Relaxed point defects in Ga5Te3As3 (Pc)

Each is one defect in a periodic cell, named by the atoms that it adds and removes. Nearby atoms may have rearranged, and its site needn't be the most stable one. Unless it was free, the lattice is the bulk crystal's, which may come from another functional.

One interstitial As atom (As19Ga30Te18, charge +2, atomic moments summing to 0.6 μB), loosely relaxed in r2SCAN:
67
Lattice="-0.0071 8.184 -7.0675 10.044 0 -7.0224 -10.0582 -8.184 -7.1126" pbc="T T T"
Te 0.802 -0.85 -18.956
Ga -0.059 -2.981 -17.886
Te -2.339 0.994 -17.699
Ga -3.474 -1.112 -16.559
As 4.234 3.106 -16.472
Te 0.805 1.105 -15.62
Te 0.842 -3.205 -15.345
Ga 3.462 1.052 -15.31
Te -2.339 -1.038 -14.153
Ga -0.088 -5.399 -14.096
As -2.542 -5.131 -14.144
As -2.521 3.071 -14.133
Ga -0.038 3.051 -14.06
Te 7.718 7.16 -14.093
As 1.334 -0.948 -13.987
As -5.831 -3.079 -12.991
As -5.897 1.014 -12.992
Ga -3.475 1.087 -13.022
Ga -3.386 -3.155 -12.926
As 4.167 1.052 -12.934
Ga 6.65 5.039 -12.898
As 4.208 5.132 -12.939
Ga -6.617 -5.091 -11.813
Ga 3.484 -5.104 -11.767
Ga -6.671 -1.059 -11.821
Ga 3.444 3.119 -11.762
Ga 3.444 -1.022 -11.732
Te 0.824 -5.294 -11.633
Te 0.799 2.867 -11.585
Te 0.801 -0.722 -11.363
As -2.512 -3.096 -10.616
Ga -0.041 -3.076 -10.573
Te -2.372 1.037 -10.612
Te 7.709 1.017 -10.576
As -2.469 5.113 -10.611
As 7.53 5.101 -10.587
Ga 0.031 5.21 -10.617
As -5.788 -5.151 -9.465
Ga -3.454 -1.107 -9.488
As -5.879 -1.037 -9.471
Ga -3.353 -5.07 -9.396
Ga 6.613 -1.111 -9.427
As 4.196 -1.009 -9.369
As 4.221 3.074 -9.405
Ga 6.67 3.132 -9.36
Ga -3.366 3.18 -9.384
As 4.164 7.159 -9.405
Ga -6.681 -7.146 -8.273
Ga -6.513 -3.119 -8.299
Te 0.804 0.899 -8.268
Ga 3.433 -3.065 -8.221
Ga 3.382 1.063 -8.208
Ga 3.438 5.102 -8.24
Te 0.77 -2.867 -8.067
Te 0.797 5.357 -8.097
Te -2.35 -1.022 -7.083
As -2.477 3.093 -7.088
Ga 0.025 3.051 -7.147
Ga -3.442 1.127 -5.959
As -5.83 -3.07 -5.913
As 4.153 1.02 -5.857
Ga 6.562 1.081 -5.905
Ga -3.372 -3.139 -5.836
Te 0.791 -0.917 -4.851
Ga 3.36 -1.04 -4.681
Te 0.783 2.874 -4.626
Te 0.807 0.889 -1.405

One interstitial Ga atom (As18Ga31Te18, charge +3), relaxed in r2SCAN:
67
Lattice="-0.0071 8.184 -7.0675 10.044 0 -7.0224 -10.0582 -8.184 -7.1126" pbc="T T T"
Te 0.738 -0.977 -18.97
Te -2.376 0.968 -17.667
Ga -0.011 -3.028 -17.647
Ga -3.492 -1.15 -16.523
As 4.182 3.009 -16.456
Te 0.765 0.836 -15.491
Ga 3.329 0.999 -15.263
Te 0.749 -2.877 -15.126
Ga -0.004 -5.2 -14.183
As -2.515 -5.15 -14.124
Te -2.364 -1.083 -14.13
Ga -0.096 2.766 -14.093
As -2.559 2.986 -14.135
Te 7.693 7.119 -14.074
As -5.875 -3.106 -12.952
Ga -3.527 1.014 -13.013
Ga -3.432 -3.2 -12.929
As -5.939 0.967 -12.944
As 4.123 0.964 -12.913
Ga 6.536 1.163 -12.867
As 4.199 5.062 -12.89
Ga 6.657 5.026 -12.823
Te 0.769 -0.894 -11.875
Ga -6.657 -5.109 -11.771
Ga 3.385 -5.147 -11.754
Ga -6.741 -1.09 -11.769
Ga 3.336 -1.108 -11.742
Ga 3.43 3.029 -11.733
Te 0.741 -5.388 -11.646
Te 0.781 2.823 -11.616
Ga -0.064 -3.041 -10.819
As -2.536 -3.158 -10.623
Te -2.36 0.989 -10.619
As -2.54 5.049 -10.555
Te 7.681 0.982 -10.512
Ga -0.066 5.041 -10.55
As 7.536 5.06 -10.524
Ga -3.511 -1.153 -9.615
As -5.869 -5.155 -9.419
Ga -3.428 -5.107 -9.387
As -5.921 -1.068 -9.42
As 4.137 -1.066 -9.39
Ga 6.561 -1.141 -9.389
As 4.181 3.037 -9.368
Ga -3.423 3.075 -9.359
Ga 6.639 3.12 -9.297
As 4.139 7.123 -9.342
Te 0.78 1.005 -8.46
Te -9.278 -7.336 -8.337
Ga -6.655 -3.132 -8.26
Ga -6.715 -7.162 -8.223
Te 0.83 -3.189 -8.24
Ga 3.537 -3.132 -8.2
Ga 3.442 0.994 -8.176
Ga 3.397 5.06 -8.187
Te 0.74 5.301 -8.054
Te -2.563 -1.082 -7.056
Ga 0.114 -1.011 -6.967
Ga -0.049 3.039 -6.973
As -2.534 3.059 -7.047
As -5.86 -3.126 -5.897
Ga 6.581 1.065 -5.89
Ga -3.428 -3.313 -5.764
As 4.144 1.002 -5.821
Ga 3.471 -1.078 -4.641
Te 0.803 -0.854 -4.484
Te 0.759 2.817 -4.5

One interstitial Ga atom (As18Ga31Te18, charge +1), loosely relaxed in r2SCAN:
67
Lattice="-0.0071 8.184 -7.0675 10.044 0 -7.0224 -10.0582 -8.184 -7.1126" pbc="T T T"
Te 0.812 -0.899 -18.927
Ga -0.017 -3.035 -17.829
Te -2.331 1.002 -17.691
Ga -3.442 -1.124 -16.561
As 4.243 3.125 -16.479
Te 0.778 1.078 -15.525
Te 0.756 -3.117 -15.288
Ga 3.445 1.087 -15.327
Ga -0.03 -5.373 -14.178
As -2.507 -5.152 -14.148
Te -2.316 -1.038 -14.15
As -2.488 3.087 -14.139
Ga 0.007 3.095 -14.092
Te 7.734 7.153 -14.085
Ga 1.854 -0.939 -14.044
As -5.804 -3.083 -12.987
As -5.872 1.018 -13
Ga -3.449 1.1 -13.028
Ga -3.356 -3.171 -12.932
As 4.172 1.053 -12.93
Ga 6.664 5.027 -12.893
As 4.222 5.126 -12.933
Ga -6.602 -5.09 -11.803
Ga 3.486 -5.103 -11.78
Ga -6.654 -1.055 -11.829
Ga 3.45 3.117 -11.752
Te 0.836 -5.345 -11.694
Ga 3.448 -1.021 -11.683
Te 0.775 -0.821 -11.569
Te 0.805 2.862 -11.606
As -2.474 -3.111 -10.625
Ga 0.011 -3.109 -10.631
Te -2.344 1.046 -10.618
Te 7.724 1.019 -10.575
As -2.449 5.115 -10.604
As 7.555 5.084 -10.589
Ga 0.06 5.193 -10.61
Ga -3.425 -1.113 -9.512
As -5.851 -1.013 -9.487
As -5.796 -5.108 -9.449
Ga -3.353 -5.058 -9.39
Ga 6.632 -1.106 -9.42
As 4.23 3.08 -9.395
Ga -3.356 3.179 -9.386
As 4.193 7.161 -9.399
As 4.213 -0.996 -9.34
Ga 6.678 3.133 -9.349
Ga -6.654 -7.131 -8.282
Ga -6.574 -3.063 -8.28
Te 0.815 0.926 -8.314
Ga 3.439 -3.057 -8.215
Ga 3.379 1.076 -8.193
Ga 3.454 5.112 -8.228
Te 0.787 -2.827 -8.113
Te 0.807 5.348 -8.082
Te -2.345 -1.027 -7.087
Ga 0.054 3.032 -7.12
As -2.46 3.083 -7.086
Ga -3.438 1.12 -5.957
As -5.818 -3.062 -5.903
Ga 6.576 1.077 -5.9
Ga -3.365 -3.148 -5.832
As 4.165 1.021 -5.847
Te 0.813 -0.951 -4.88
Ga 3.379 -1.045 -4.674
Te 0.807 2.838 -4.606
Te 0.845 0.827 -1.371

Te in place of one Ga atom (As18Ga29Te19, charge +3), relaxed in r2SCAN:
66
Lattice="-0.0071 8.184 -7.0675 10.044 0 -7.0224 -10.0582 -8.184 -7.1126" pbc="T T T"
Te 0.878 -0.794 -19.03
Ga 0.006 -2.976 -17.773
Te -2.434 1.025 -17.663
Ga -3.488 -1.137 -16.546
As 4.279 3.119 -16.458
Te 0.847 1.245 -15.835
Te 0.843 -2.216 -15.327
Ga 3.467 1.086 -15.346
Te -0.012 -5.096 -14.489
As -2.67 -5.131 -14.176
Te -2.358 -1.024 -14.151
Ga -0.008 3.144 -14.2
Te 7.63 7.119 -14.105
As -5.841 -3.097 -12.991
As 4.102 1.003 -12.955
As -5.814 1.051 -12.951
Ga -3.398 1.125 -12.994
Ga -3.391 -3.116 -12.889
Ga 6.628 4.993 -12.872
As 4.187 5.109 -12.934
Te 0.768 -1.001 -11.968
Ga -6.632 -5.103 -11.792
Ga -6.548 -1.026 -11.826
Ga 3.392 3.082 -11.8
Ga 3.46 -5.095 -11.713
Ga 3.357 -1.063 -11.748
Te 0.757 2.814 -11.691
Te 0.791 -5.452 -11.351
Ga 0.01 5.143 -10.667
As -2.508 -3.12 -10.595
Ga -0.002 -3.021 -10.558
Te -2.29 1.021 -10.603
Te 7.688 1.008 -10.587
As -2.483 5.097 -10.637
As 7.558 5.109 -10.589
Ga -3.413 -1.101 -9.505
Ga 6.579 -1.123 -9.478
As -5.827 -1.004 -9.47
As -5.961 -5.114 -9.396
Ga -3.486 -5.041 -9.36
As 4.163 -1.012 -9.412
As 4.187 3.054 -9.443
Ga 6.628 3.136 -9.431
Ga -3.323 3.153 -9.392
As 4.158 7.118 -9.402
Ga -6.659 -3.002 -8.277
Te 0.803 0.84 -8.327
Ga -6.627 -7.215 -8.202
Ga 3.438 -3.053 -8.228
Ga 3.378 1.046 -8.226
Ga 3.429 5.058 -8.244
Te 0.797 -2.724 -8.052
Te 0.779 5.17 -8.102
Te -9.223 -7.864 -7.85
As -2.498 -5.096 -7.099
Te -2.373 -1.042 -7.073
As -2.509 3.044 -7.066
Ga -0.021 2.883 -7.041
Ga -3.506 1.08 -5.97
Ga -3.413 -3.166 -5.858
As -5.871 -3.079 -5.916
As 4.129 1.021 -5.867
Ga 6.541 1.031 -5.879
Ga 3.365 -1.053 -4.681
Te 0.788 -0.825 -4.643
Te 0.792 2.857 -4.488

Te in place of one Ga atom (As18Ga29Te19, charge +1), relaxed in r2SCAN:
66
Lattice="-0.0071 8.184 -7.0675 10.044 0 -7.0224 -10.0582 -8.184 -7.1126" pbc="T T T"
Te 0.789 -0.918 -19.123
Ga 0.085 -2.919 -17.684
Te -2.423 1.009 -17.669
Ga -3.469 -1.157 -16.539
As 4.252 3.097 -16.45
Te 0.846 1.162 -15.724
Te 0.931 -2.313 -15.251
Ga 3.453 1.056 -15.314
Te -0.039 -5.096 -14.393
Ga 0.017 3.112 -14.184
As -2.766 -5.169 -14.122
Te -2.351 -1.043 -14.133
Te 7.674 7.143 -14.08
As -5.861 -3.071 -12.965
As -5.883 1.022 -12.973
Ga -3.457 1.109 -13.015
Ga -3.425 -3.13 -12.877
As 4.133 0.998 -12.933
As 4.215 5.106 -12.915
Ga 6.668 5.009 -12.836
Te 0.788 -0.965 -11.876
Ga -6.642 -5.092 -11.785
Ga -6.696 -1.035 -11.799
Ga 3.408 3.076 -11.778
Ga 3.439 -5.119 -11.726
Ga 3.363 -1.071 -11.734
Te 0.773 2.797 -11.684
Te 0.786 -5.509 -11.406
As -2.469 -3.111 -10.606
Ga 0.049 -3.066 -10.597
Te -2.322 1.04 -10.62
Te 7.682 1.017 -10.567
As -2.481 5.094 -10.611
Ga 0.024 5.108 -10.632
As 7.609 5.087 -10.543
Ga -3.41 -1.104 -9.512
As -5.821 -1.009 -9.473
As -5.872 -5.095 -9.419
Ga -3.426 -5.026 -9.374
Ga 6.587 -1.121 -9.436
As 4.167 -1.017 -9.387
As 4.169 3.07 -9.411
Ga 6.608 3.145 -9.387
Ga -3.349 3.16 -9.367
As 4.174 7.136 -9.393
Te 0.772 0.93 -8.369
Ga -6.646 -7.163 -8.263
Ga -6.597 -3.025 -8.276
Ga 3.438 -3.067 -8.208
Ga 3.337 1.044 -8.215
Ga 3.413 5.097 -8.218
Te 0.795 -2.754 -8.072
Te 0.763 5.286 -8.099
As -2.49 -5.107 -7.088
Te -2.361 -1.04 -7.071
As -2.483 3.065 -7.054
Ga 0.03 2.985 -7.048
Ga -3.48 1.092 -5.959
As -5.848 -3.092 -5.898
Ga 6.472 1.004 -5.856
Ga -3.396 -3.169 -5.84
As 4.072 0.998 -5.844
Te 0.769 -0.969 -4.816
Ga 3.338 -1.076 -4.657
Te 0.783 2.89 -4.508
Te 0.868 0.662 -1.414

Te in place of one Ga atom (As18Ga29Te19, charge +2, atomic moments summing to 0.6 μB), relaxed in r2SCAN:
66
Lattice="-0.0071 8.184 -7.0675 10.044 0 -7.0224 -10.0582 -8.184 -7.1126" pbc="T T T"
Te 0.813 -0.87 -19.076
Ga 0.063 -2.926 -17.687
Te -2.435 1.019 -17.663
Ga -3.477 -1.15 -16.544
As 4.266 3.107 -16.458
Te 0.846 1.202 -15.819
Ga 3.46 1.07 -15.335
Te 0.892 -2.244 -15.239
Te -0.042 -5.085 -14.477
As -2.718 -5.143 -14.15
Ga 0.007 3.108 -14.193
Te -2.36 -1.024 -14.139
Te 7.663 7.135 -14.089
As -5.853 -3.083 -12.982
As -5.865 1.029 -12.971
Ga -3.444 1.12 -13.003
Ga -3.409 -3.117 -12.885
As 4.117 0.997 -12.947
As 4.212 5.105 -12.925
Ga 6.662 5.005 -12.847
Te 0.774 -0.97 -11.882
Ga -6.638 -5.094 -11.788
Ga -6.653 -1.035 -11.816
Ga 3.404 3.078 -11.793
Ga 3.446 -5.113 -11.724
Ga 3.361 -1.07 -11.737
Te 0.77 2.8 -11.682
Te 0.786 -5.492 -11.392
Ga 0.016 5.123 -10.659
As -2.486 -3.114 -10.603
Ga 0.024 -3.06 -10.579
Te -2.312 1.029 -10.613
Te 7.681 1.016 -10.574
As -2.482 5.101 -10.624
As 7.595 5.099 -10.558
Ga -3.414 -1.105 -9.51
As -5.828 -1.006 -9.479
As -5.908 -5.094 -9.412
Ga -3.45 -5.028 -9.363
Ga 6.585 -1.119 -9.448
As 4.166 -1.017 -9.395
As 4.174 3.059 -9.43
Ga 6.613 3.147 -9.408
Ga -3.335 3.158 -9.382
As 4.169 7.128 -9.4
Ga -6.634 -7.178 -8.252
Ga -6.627 -3.008 -8.273
Te 0.788 0.882 -8.333
Ga 3.436 -3.065 -8.215
Ga 3.362 1.044 -8.217
Ga 3.422 5.077 -8.234
Te 0.79 -2.76 -8.062
Te 0.772 5.226 -8.103
As -2.492 -5.105 -7.09
Te -2.367 -1.039 -7.073
As -2.496 3.056 -7.06
Ga 0.002 2.932 -7.028
Ga -3.492 1.088 -5.962
As -5.858 -3.088 -5.905
As 4.107 1.013 -5.853
Ga 6.514 1.022 -5.869
Ga -3.402 -3.167 -5.85
Ga 3.363 -1.067 -4.672
Te 0.786 -0.899 -4.749
Te 0.789 2.882 -4.465
Te 0.856 0.47 -1.129

As in place of one Ga atom (As19Ga29Te18, charge +2), relaxed in r2SCAN:
66
Lattice="-0.0071 8.184 -7.0675 10.044 0 -7.0224 -10.0582 -8.184 -7.1126" pbc="T T T"
Te 0.806 -0.955 -19.009
Ga -0.004 -3.052 -17.787
Te -2.418 1.008 -17.671
Ga -3.521 -1.121 -16.536
As 4.263 3.102 -16.434
Te 0.843 1.15 -15.735
Te 0.74 -2.729 -15.265
Ga 3.458 1.061 -15.309
As -2.503 -5.099 -14.18
Te -2.354 -1.011 -14.156
As -2.505 3.068 -14.158
Ga 0.008 3.105 -14.166
Te 7.704 7.136 -14.118
As 0.016 -5.045 -14.022
As -5.82 -3.09 -12.995
As -5.904 1.015 -12.961
Ga -3.474 1.108 -13.016
Ga -3.366 -3.126 -12.903
As 4.125 0.998 -12.93
Ga 6.653 5.016 -12.893
As 4.209 5.112 -12.924
Te 0.777 -1.034 -11.929
Ga -6.62 -5.101 -11.821
Ga -6.669 -1.072 -11.801
Ga 3.425 3.083 -11.768
Ga 3.448 -5.134 -11.69
Ga 3.352 -1.077 -11.728
Te 0.78 2.789 -11.673
Te 0.771 -5.526 -11.288
Ga 0.038 5.132 -10.661
As -2.487 -3.102 -10.598
Te -2.352 1.009 -10.618
Te 7.691 1.005 -10.601
As -2.476 5.096 -10.636
As 7.547 5.121 -10.592
Ga 0.017 -3.048 -10.526
Ga -3.457 -1.118 -9.486
Ga 6.589 -1.125 -9.457
As -5.874 -5.105 -9.444
Ga -3.424 -5.034 -9.377
As -5.882 -1.036 -9.448
As 4.169 -1.019 -9.394
As 4.223 3.071 -9.403
Ga 6.676 3.147 -9.426
Ga -3.333 3.159 -9.387
As 4.111 7.172 -9.389
Te -9.357 -7.124 -8.378
Te 0.798 0.945 -8.416
Ga -6.639 -3.08 -8.264
Ga -6.7 -7.111 -8.236
Ga 3.43 -3.06 -8.207
Ga 3.362 1.054 -8.228
Ga 3.416 5.092 -8.24
Te 0.776 5.326 -8.126
Te 0.785 -2.758 -8.027
Te -2.371 -1.048 -7.074
Ga 0.029 3.001 -7.117
As -2.479 3.062 -7.078
Ga -3.485 1.093 -5.978
Ga -3.413 -3.179 -5.855
As -5.879 -3.108 -5.892
As 4.173 1.028 -5.885
Ga 6.604 1.061 -5.916
Ga 3.373 -1.039 -4.689
Te 0.799 -0.888 -4.745
Te 0.797 2.818 -4.596

As in place of one Ga atom (As19Ga29Te18, charge +1, atomic moments summing to 0.6 μB), relaxed in r2SCAN:
66
Lattice="-0.0071 8.184 -7.0675 10.044 0 -7.0224 -10.0582 -8.184 -7.1126" pbc="T T T"
Te 0.793 -0.931 -19.047
Ga 0.027 -3.002 -17.751
Te -2.402 1.008 -17.677
Ga -3.504 -1.126 -16.544
As 4.234 3.087 -16.445
Te 0.821 1.034 -15.586
Te 0.813 -2.629 -15.262
Ga 3.414 1.054 -15.289
As -2.562 -5.135 -14.16
Te -2.356 -1.029 -14.151
As -2.494 3.068 -14.157
Ga 0.025 3.066 -14.173
As 0.01 -5.059 -14.082
Te 7.688 7.136 -14.108
As -5.835 -3.083 -12.984
As -5.894 1.015 -12.967
Ga -3.468 1.105 -13.02
Ga -3.387 -3.148 -12.903
As 4.144 1.005 -12.927
Ga 6.652 5.012 -12.878
As 4.206 5.109 -12.92
Te 0.782 -0.98 -11.909
Ga -6.632 -5.096 -11.808
Ga -6.685 -1.057 -11.798
Ga 3.419 3.08 -11.765
Ga 3.438 -5.119 -11.724
Ga 3.358 -1.066 -11.74
Te 0.774 2.813 -11.662
Te 0.795 -5.48 -11.417
As -2.476 -3.102 -10.609
Ga 0.04 -3.058 -10.597
Te -2.333 1.025 -10.624
Te 7.696 1.009 -10.586
As -2.484 5.093 -10.626
Ga 0.029 5.138 -10.648
As 7.563 5.109 -10.579
Ga -3.437 -1.11 -9.502
Ga 6.582 -1.123 -9.453
As -5.857 -1.013 -9.457
As -5.864 -5.099 -9.438
Ga -3.41 -5.033 -9.382
As 4.161 -1.02 -9.395
As 4.211 3.073 -9.403
Ga 6.661 3.147 -9.394
Ga -3.363 3.154 -9.387
As 4.128 7.166 -9.389
Te -9.309 -7.193 -8.384
Te 0.79 0.937 -8.399
Ga -6.618 -3.051 -8.281
Ga -6.689 -7.118 -8.243
Ga 3.431 -3.07 -8.211
Ga 3.355 1.052 -8.221
Ga 3.414 5.096 -8.231
Te 0.787 -2.793 -8.071
Te 0.768 5.33 -8.115
Te -2.358 -1.047 -7.077
Ga 0.03 3.002 -7.103
As -2.483 3.065 -7.08
Ga -3.473 1.094 -5.969
Ga -3.403 -3.177 -5.854
As -5.859 -3.094 -5.905
As 4.138 1.016 -5.867
Ga 6.559 1.055 -5.902
Te 0.778 -0.908 -4.775
Ga 3.349 -1.051 -4.676
Te 0.784 2.843 -4.568

Ga in place of one Te atom (As18Ga31Te17, charge +1), relaxed in r2SCAN:
66
Lattice="-0.0071 8.184 -7.0675 10.044 0 -7.0224 -10.0582 -8.184 -7.1126" pbc="T T T"
Te 0.767 -0.827 -18.863
Ga -0.02 -2.926 -17.672
Te -2.355 1.006 -17.673
Ga -3.508 -1.111 -16.57
As 4.178 3.057 -16.448
Ga 3.409 1.031 -15.22
Te 0.832 -2.956 -14.993
Te 0.789 0.648 -14.926
As -2.481 3.057 -14.155
Ga 0.012 3.059 -14.177
As -2.515 -5.123 -14.116
Te -2.446 -1.057 -14.132
Te 7.646 7.16 -14.125
Ga -0.01 -5.308 -14.036
As -5.895 -3.079 -12.977
As -5.917 1.022 -12.962
Ga -3.49 1.111 -13.005
As 4.188 5.138 -12.96
Ga -3.466 -3.185 -12.898
As 4.27 1.07 -12.918
Ga 6.644 5.034 -12.884
Ga 1.019 -1.145 -12.647
Ga 3.376 -1.008 -11.892
Ga -6.652 -5.099 -11.796
Ga 3.426 -5.089 -11.75
Ga -6.707 -1.049 -11.778
Ga 3.454 3.113 -11.774
Te 0.801 2.856 -11.652
Te 0.776 -5.203 -11.516
Ga -0.095 -2.716 -10.951
As -2.558 -3.071 -10.619
Te -2.349 0.991 -10.614
As -2.489 5.081 -10.598
As 7.542 5.102 -10.558
Ga 0.024 5.163 -10.588
Te 7.72 1.009 -10.537
Ga -3.504 -1.11 -9.47
Ga 6.531 -1.118 -9.477
As 4.097 -1.01 -9.48
As -5.828 -5.141 -9.445
Ga -3.381 -5.048 -9.387
As -5.922 -1.038 -9.419
Ga -3.393 3.128 -9.375
As 4.218 3.084 -9.404
As 4.132 7.168 -9.403
Ga 6.67 3.138 -9.325
Te -9.276 -7.293 -8.397
Ga 3.396 -3.057 -8.265
Te 0.748 -2.85 -8.29
Te 0.797 0.937 -8.34
Ga -6.706 -7.139 -8.244
Ga -6.551 -3.127 -8.234
Ga 3.368 1.055 -8.231
Ga 3.415 5.106 -8.236
Te 0.783 5.361 -8.067
Te -2.319 -1.032 -7.094
Ga 0.042 3.05 -7.089
As -2.458 3.096 -7.082
Ga -3.316 -3.167 -5.853
As -5.748 -3.097 -5.897
As 4.128 1.021 -5.865
Ga -3.368 1.121 -5.946
Ga 6.552 1.096 -5.891
Te 0.757 -0.958 -4.858
Ga 3.326 -1.042 -4.686
Te 0.758 2.913 -4.511

Ga in place of one Te atom (As18Ga31Te17, charge +3), relaxed in r2SCAN:
66
Lattice="-0.0071 8.184 -7.0675 10.044 0 -7.0224 -10.0582 -8.184 -7.1126" pbc="T T T"
Te 0.779 -0.834 -18.914
Ga -0.035 -2.965 -17.786
Te -2.337 1.032 -17.673
Ga -3.452 -1.101 -16.595
As 4.173 3.063 -16.426
Ga 3.388 1.015 -15.265
Te 0.742 0.786 -15.201
Te 0.793 -3.009 -15.148
Ga -0.018 3.105 -14.168
Ga -0.028 -5.337 -14.118
As -2.517 -5.134 -14.125
Te -2.422 -1.039 -14.065
Te 7.665 7.155 -14.085
Ga 0.334 -1.113 -13.112
As -5.865 -3.083 -12.961
As -5.899 1.02 -12.959
Ga -3.433 -3.213 -12.874
As 4.142 1.079 -12.913
Ga -3.478 1.158 -12.948
Ga 6.625 5.031 -12.869
As 4.177 5.125 -12.912
Ga -6.649 -5.094 -11.786
Ga -6.691 -1.054 -11.795
Ga 3.416 -5.131 -11.716
Ga 3.774 -1.017 -11.725
Ga 3.395 3.135 -11.702
Te 0.768 -5.218 -11.579
Te 0.757 2.825 -11.646
Ga -0.007 -2.803 -10.839
As -2.508 -3.052 -10.61
Te -2.34 1.011 -10.577
As -2.519 5.089 -10.58
As 7.543 5.094 -10.565
Ga 0 5.156 -10.594
Te 7.698 1.018 -10.537
Ga -3.486 -1.103 -9.464
As -5.819 -5.112 -9.438
Ga -3.369 -5.034 -9.375
Ga 6.58 -1.106 -9.427
As -5.909 -1.031 -9.44
Ga -3.407 3.14 -9.351
As 4.21 3.097 -9.366
As 4.175 7.174 -9.363
As 4.122 -1.001 -9.325
Ga 6.66 3.146 -9.321
Te 0.785 0.922 -8.365
Ga -6.586 -3.092 -8.277
Ga -6.674 -7.123 -8.244
Ga 3.383 -3.093 -8.194
Te 0.748 -2.768 -8.214
Ga 3.34 1.111 -8.165
Ga 3.414 5.121 -8.206
Te 0.764 5.341 -8.063
As -2.507 -5.09 -7.063
Te -2.369 -1.018 -7.056
Ga 0.012 3.02 -7.099
As -2.504 3.087 -7.06
As -5.862 -3.107 -5.899
Ga -3.439 1.116 -5.915
Ga 6.554 1.094 -5.885
Ga -3.372 -3.133 -5.82
As 4.134 1.019 -5.825
Te 0.763 -0.962 -4.856
Ga 3.339 -1.041 -4.64
Te 0.759 2.868 -4.547
Te 0.82 0.862 -1.326

Ga in place of one Te atom (As18Ga31Te17, charge -1), relaxed in r2SCAN:
66
Lattice="-0.0071 8.184 -7.0675 10.044 0 -7.0224 -10.0582 -8.184 -7.1126" pbc="T T T"
Te 0.78 -0.988 -18.957
Te -2.421 1.046 -17.71
Ga 0.059 -3.043 -17.552
Ga -3.462 -1.113 -16.539
As 4.278 3.115 -16.458
Te 0.786 1.279 -16.015
Ga 3.363 1.104 -15.364
Te 0.746 -3.021 -14.989
Ga 0.036 3.116 -14.285
Te -2.307 -1.027 -14.151
As -2.479 -5.135 -14.133
Te 7.68 7.167 -14.087
Ga 0.045 -5.483 -13.71
As -5.82 -3.083 -12.972
As -5.883 1.032 -12.95
As 4.086 1.006 -12.969
Ga -3.466 1.097 -13.038
Ga -3.361 -3.174 -12.906
As 4.218 5.111 -12.915
Ga 6.674 5.029 -12.846
Ga -6.63 -5.094 -11.784
Ga -6.676 -1.05 -11.804
Ga 3.339 -1.09 -11.762
Te 0.777 -0.959 -11.841
Ga 3.415 3.078 -11.768
Ga 3.281 -5.128 -11.692
Te 0.765 2.813 -11.747
Ga 0.869 -5.232 -11.371
Ga 0.042 5.13 -10.66
Ga 0.046 -3.129 -10.556
As -2.496 -3.044 -10.588
Te -2.382 1.015 -10.601
Te 7.651 1.033 -10.589
As -2.464 5.103 -10.62
As 7.588 5.1 -10.542
Ga -3.534 -1.113 -9.481
As -5.86 -5.107 -9.416
Ga -3.419 -4.99 -9.391
Ga 6.589 -1.119 -9.439
As -5.954 -1.038 -9.422
As 4.166 -1.016 -9.405
As 4.202 3.082 -9.399
Ga -3.344 3.174 -9.356
As 4.17 7.171 -9.377
Ga 6.657 3.165 -9.311
Te -9.267 -7.266 -8.423
Te 0.777 0.973 -8.429
Ga -6.712 -7.141 -8.216
Ga -6.678 -3.099 -8.207
Ga 3.422 -3.069 -8.213
Ga 3.342 1.051 -8.229
Ga 3.422 5.112 -8.216
Te 0.768 5.327 -8.109
Te 0.793 -2.694 -8.014
As -2.48 -5.105 -7.1
Te -2.379 -1.016 -7.081
Ga 0.063 3.017 -7.071
As -2.458 3.081 -7.054
Ga -3.517 1.117 -5.981
Ga -3.395 -3.168 -5.853
As -5.833 -3.129 -5.871
As 4.11 1.013 -5.865
Ga 6.517 1.127 -5.937
Ga 3.361 -1.057 -4.655
Te 0.794 -0.902 -4.747
Te 0.793 2.85 -4.546

Ga in place of one Te atom (As18Ga31Te17, charge -3), loosely relaxed in r2SCAN:
66
Lattice="-0.0071 8.184 -7.0675 10.044 0 -7.0224 -10.0582 -8.184 -7.1126" pbc="T T T"
Te 0.769 -0.949 -18.974
Ga -0.01 -3.022 -17.686
Te -2.408 1.026 -17.672
Ga -3.488 -1.121 -16.53
As 4.218 3.049 -16.465
Te 0.772 0.937 -15.445
Te 0.731 -2.842 -15.155
Ga 3.35 1.023 -15.248
Ga -0.009 -5.173 -14.168
Ga -0.057 2.997 -14.179
As -2.527 -5.11 -14.135
Te -2.402 -1.023 -14.117
Te 7.656 7.148 -14.089
As -5.855 -3.067 -12.961
As -5.92 1.018 -12.958
Ga -3.486 1.161 -12.986
Ga -3.393 -3.167 -12.855
As 4.23 0.993 -12.933
Ga 6.655 4.979 -12.888
As 4.2 5.099 -12.94
Te 0.755 -0.934 -11.859
Ga -6.648 -5.093 -11.789
Ga 3.424 -5.063 -11.767
Ga 3.344 -1.06 -11.796
Ga 3.421 3.042 -11.799
Ga -6.695 -1.042 -11.719
Te 0.76 2.841 -11.655
Te 0.75 -5.339 -11.645
As -2.545 -2.998 -10.553
Ga -0.055 -3.033 -10.627
Te -2.422 1.01 -10.594
Te 7.621 1.02 -10.597
Ga -0.055 5.14 -10.644
As 7.531 5.088 -10.558
Ga 6.584 -1.12 -9.466
As -5.849 -5.09 -9.424
Ga -3.375 -4.985 -9.363
As -5.825 -1.017 -9.405
As 4.14 -1.034 -9.408
As 4.194 3.087 -9.406
Ga -3.356 3.175 -9.384
As 4.144 7.167 -9.378
Ga 6.649 3.111 -9.34
Ga -3.324 -1.069 -8.957
Te -9.274 -7.242 -8.44
Ga 3.399 -3.112 -8.253
Te 0.751 0.897 -8.329
Ga -6.703 -7.112 -8.238
Ga -6.637 -3.035 -8.238
Ga 3.331 1.046 -8.232
Ga 3.403 5.101 -8.213
Te 0.741 -2.847 -8.089
Te 0.75 5.325 -8.123
Ga -1.688 -1.026 -7.053
As -2.53 3.013 -7.056
Ga -0.047 3.022 -7.117
As -2.539 -5.056 -7.05
Ga -3.313 0.689 -6.224
Ga -3.223 -2.762 -6.079
As -5.769 -3.068 -5.914
As 4.127 1.014 -5.86
Ga 6.556 1.098 -5.908
Te 0.761 -0.948 -4.836
Ga 3.339 -1.075 -4.672
Te 0.757 2.852 -4.589
As -2.535 -3.085 -3.602
